Relaxed structures from a DFT study of the etch step (*N)2(*NH)SiF + HF(g) + HF(g) → (*N)2SiF2···*NH2 + HF(g) (HF adding across the Si-N back bond (to *NH), with a second HF as the proton's relay) on β-Si3N4(0001) with 6.0 OH and 6.0 NH per nm²

They can include metastable forms, forms that only their symmetry keeps from distorting, and reference structures, such as a clean host or a free molecule. Many lattices were held, and may come from another functional. Learned potentials proposed many of the starting structures, and made any amorphous part.

A slab (3 F, 37 H, 60 N, 8 O and 45 Si atoms), relaxed in r2SCAN+rVV10 with the first 60 atoms held:
153
Lattice="13.1581 0 0 -6.5791 11.3953 0 0 0 25" pbc="T T F"
H 10.907 0.976 6
H 6.859 1.361 6
H 1.971 1.461 6
H 4.328 4.775 6
H 0.28 5.159 6
H 8.55 5.26 6
H -2.251 8.573 6
H 6.859 8.958 6
H 1.971 9.058 6
H 4.546 1.866 6.36
H -0.657 2.727 6.36
H 9.269 3.005 6.359
H -2.033 5.664 6.36
H 5.922 6.525 6.36
H 2.689 6.803 6.359
H 4.546 9.463 6.36
H -0.657 10.323 6.36
H -3.89 10.602 6.359
N 8.772 0 7.197
Si 10.487 0.212 7.197
Si 7.731 1.379 7.197
Si 1.52 2.207 7.197
N -0.203 2.392 7.197
N 4.609 2.426 7.197
N 8.752 2.779 7.197
N 2.193 3.798 7.197
Si 3.908 4.011 7.197
Si 1.152 5.177 7.197
Si 8.099 6.006 7.197
N -1.97 6.225 7.197
N 6.376 6.191 7.197
N 2.173 6.577 7.197
N -4.386 7.597 7.197
Si -2.672 7.809 7.197
Si 7.731 8.975 7.197
Si 1.52 9.804 7.197
N -0.203 9.989 7.197
N 4.609 10.023 7.197
N -4.406 10.375 7.197
N 4.386 0 8.649
N 10.985 1.02 8.649
N 1.97 1.372 8.649
N 6.783 1.406 8.649
Si 5.059 1.591 8.649
Si -1.152 2.42 8.649
Si 9.251 3.586 8.649
N -2.193 3.799 8.649
N 4.406 4.818 8.649
N 0.203 5.205 8.649
N 8.549 5.171 8.649
Si -1.52 5.389 8.649
Si 5.427 6.218 8.649
Si 2.672 7.384 8.649
N 4.386 7.597 8.649
N -2.173 8.617 8.649
N 1.97 8.969 8.649
N 6.782 9.003 8.649
Si 5.059 9.188 8.649
Si -1.152 10.017 8.649
Si -3.908 11.183 8.649
Si 10.487 0.197 10.091
Si 7.742 1.391 10.094
Si 1.513 2.216 10.086
N -0.217 2.383 10.101
N 4.618 2.414 10.097
N 8.769 2.79 10.099
N 2.196 3.804 10.111
Si 3.916 4.001 10.096
Si 1.16 5.19 10.101
Si 8.085 6.008 10.098
N -1.961 6.208 10.103
N 6.358 6.192 10.098
N 2.182 6.592 10.102
N 8.773 7.592 10.104
Si -2.668 7.797 10.098
Si 7.741 8.979 10.097
Si 1.498 9.802 10.099
N -0.224 9.996 10.101
N 4.618 10.01 10.101
N -4.404 10.39 10.098
N 2.19 11.392 10.124
N 10.966 1.011 11.55
N 1.989 1.396 11.527
N 6.797 1.426 11.544
N 4.417 4.797 11.547
N 8.527 5.175 11.547
N -2.198 8.618 11.536
N 6.799 8.988 11.544
Si 5.076 1.587 11.556
Si -1.156 2.402 11.566
Si 9.254 3.613 11.557
N 0.224 5.198 11.555
Si -1.498 5.394 11.575
Si 5.42 6.209 11.564
Si 2.66 7.401 11.57
N 1.94 8.972 11.552
Si 5.089 9.179 11.559
Si -1.179 10.001 11.562
Si -3.918 11.195 11.561
N 4.383 0.006 11.662
N -2.182 3.794 11.667
N 4.381 7.596 11.667
N -1.978 6.296 12.93
N 4.582 10.064 12.938
N -4.458 10.353 12.94
Si 10.44 0.194 12.962
Si 7.72 1.363 13.004
Si 1.548 2.222 12.964
N -0.144 2.337 12.953
N 4.588 2.453 12.968
N 8.749 2.731 12.951
Si 3.898 4.025 13.01
Si 1.139 5.148 13.021
Si 8.134 6.019 13.02
N 6.418 6.215 12.968
N 2.16 6.529 12.975
Si -2.694 7.833 13.015
Si 7.73 8.964 13.016
Si 1.522 9.799 13.019
N -0.174 10.008 12.959
N 2.202 3.794 13.134
N 8.768 7.601 13.114
N 2.174 11.391 13.154
H 4.168 1.823 13.647
H 2.927 6.448 13.643
H 6.106 6.917 13.64
H 9.483 2.749 13.654
H 4.341 9.454 13.715
H -0.512 10.669 13.657
H -0.557 2.802 13.756
H -1.86 5.805 13.811
H -3.901 10.529 13.771
F 2.112 1.398 14.218
H 5.262 5.212 14.237
O 6.774 1.346 14.337
H 6.059 2 14.273
H 8.328 4.263 14.302
O 4.348 4.886 14.323
O 0.147 5.123 14.323
O 8.594 5.192 14.347
H 1.832 8.045 14.285
O -2.254 8.671 14.343
H -1.313 8.896 14.341
O 6.785 8.907 14.35
O 2.036 8.993 14.341
O 10.905 1.018 14.368
H 6.529 9.765 14.714
H 12.16 0.578 14.986
H 10.219 0.918 15.043
H 0.398 4.5 15.018
F 12.971 0.286 15.471
H 0.321 1.815 15.855
F 0.314 2.756 15.964

A slab (2 F, 36 H, 60 N, 8 O and 45 Si atoms), relaxed in r2SCAN+rVV10 with the first 60 atoms held:
151
Lattice="13.1581 0 0 -6.5791 11.3953 0 0 0 25" pbc="T T F"
H 10.907 0.976 6
H 6.859 1.361 6
H 1.971 1.461 6
H 4.328 4.775 6
H 0.28 5.159 6
H 8.55 5.26 6
H -2.251 8.573 6
H 6.859 8.958 6
H 1.971 9.058 6
H 4.546 1.866 6.36
H -0.657 2.727 6.36
H 9.269 3.005 6.359
H -2.033 5.664 6.36
H 5.922 6.525 6.36
H 2.689 6.803 6.359
H 4.546 9.463 6.36
H -0.657 10.323 6.36
H -3.89 10.602 6.359
N 8.772 0 7.197
Si 10.487 0.212 7.197
Si 7.731 1.379 7.197
Si 1.52 2.207 7.197
N -0.203 2.392 7.197
N 4.609 2.426 7.197
N 8.752 2.779 7.197
N 2.193 3.798 7.197
Si 3.908 4.011 7.197
Si 1.152 5.177 7.197
Si 8.099 6.006 7.197
N -1.97 6.225 7.197
N 6.376 6.191 7.197
N 2.173 6.577 7.197
N -4.386 7.597 7.197
Si -2.672 7.809 7.197
Si 7.731 8.975 7.197
Si 1.52 9.804 7.197
N -0.203 9.989 7.197
N 4.609 10.023 7.197
N -4.406 10.375 7.197
N 4.386 0 8.649
N 10.985 1.02 8.649
N 1.97 1.372 8.649
N 6.783 1.406 8.649
Si 5.059 1.591 8.649
Si -1.152 2.42 8.649
Si 9.251 3.586 8.649
N -2.193 3.799 8.649
N 4.406 4.818 8.649
N 0.203 5.205 8.649
N 8.549 5.171 8.649
Si -1.52 5.389 8.649
Si 5.427 6.218 8.649
Si 2.672 7.384 8.649
N 4.386 7.597 8.649
N -2.173 8.617 8.649
N 1.97 8.969 8.649
N 6.782 9.003 8.649
Si 5.059 9.188 8.649
Si -1.152 10.017 8.649
Si -3.908 11.183 8.649
Si 10.489 0.184 10.086
Si 7.747 1.38 10.089
Si 1.521 2.19 10.146
N -0.214 2.394 10.087
N 4.626 2.417 10.096
N 8.773 2.781 10.094
N 2.2 3.787 10.113
Si 3.914 3.999 10.091
Si 1.166 5.167 10.094
Si 8.086 6.014 10.096
N -1.952 6.215 10.103
N 6.362 6.201 10.091
N 2.172 6.584 10.099
N -4.384 7.599 10.108
Si -2.666 7.804 10.101
Si 7.744 8.994 10.097
Si 1.492 9.797 10.099
N -0.228 9.997 10.104
N 4.615 10.002 10.1
N -4.404 10.406 10.11
N 2.197 11.383 10.118
N 6.816 1.397 11.535
Si -1.203 2.412 11.481
N 4.407 4.825 11.521
N 8.521 5.17 11.542
N -2.196 8.619 11.542
N 1.928 8.959 11.55
N 6.789 8.983 11.535
N 10.995 0.985 11.551
N 1.914 1.395 11.632
Si 5.099 1.6 11.555
Si 9.238 3.61 11.552
N -2.195 3.803 11.64
N 0.229 5.148 11.556
Si -1.492 5.4 11.567
Si 5.423 6.214 11.552
Si 2.654 7.39 11.563
Si 5.082 9.167 11.554
Si -1.194 10.019 11.564
Si -3.938 11.224 11.598
N 4.377 0.028 11.667
N 4.373 7.593 11.664
N -0.21 2.383 12.945
N 8.766 2.713 12.943
N -1.963 6.292 12.929
N -4.466 10.307 12.94
Si 10.44 0.183 12.978
Si 7.733 1.347 13.001
N 4.733 2.532 12.951
Si 3.94 4.042 12.989
Si 1.185 5.111 12.998
Si 8.127 6 13.021
N 6.418 6.212 12.954
N 2.159 6.519 12.976
Si -2.691 7.83 13.019
Si 7.725 8.925 13.005
Si 1.504 9.791 13.011
N -0.188 10.012 12.966
N 4.559 10.024 12.96
N 2.252 3.774 13.128
N 8.773 7.576 13.136
N 2.18 11.369 13.145
Si 1.645 2.163 13.28
H -0.44 3.229 13.484
H -0.628 1.677 13.571
H 4.311 1.905 13.634
H 9.511 2.693 13.636
H 2.946 6.419 13.623
H 6.121 6.931 13.617
H 4.084 9.388 13.603
H -0.51 10.695 13.653
H -1.887 5.789 13.807
H -3.923 10.485 13.778
F 2.781 1.18 13.97
H 5.264 5.246 14.239
H 1.843 8.021 14.25
O 10.992 1.085 14.256
O 6.8 1.326 14.341
H 6.11 2.008 14.292
H 8.353 4.22 14.268
O 4.344 4.934 14.302
O 0.148 4.985 14.28
O 8.586 5.158 14.338
H -1.315 8.929 14.31
O 6.736 8.859 14.311
O 2.04 8.972 14.321
H 6.043 9.534 14.265
O -2.242 8.653 14.35
F 1.035 2.255 14.863
H 0.52 4.448 14.993
H 10.761 0.775 15.137
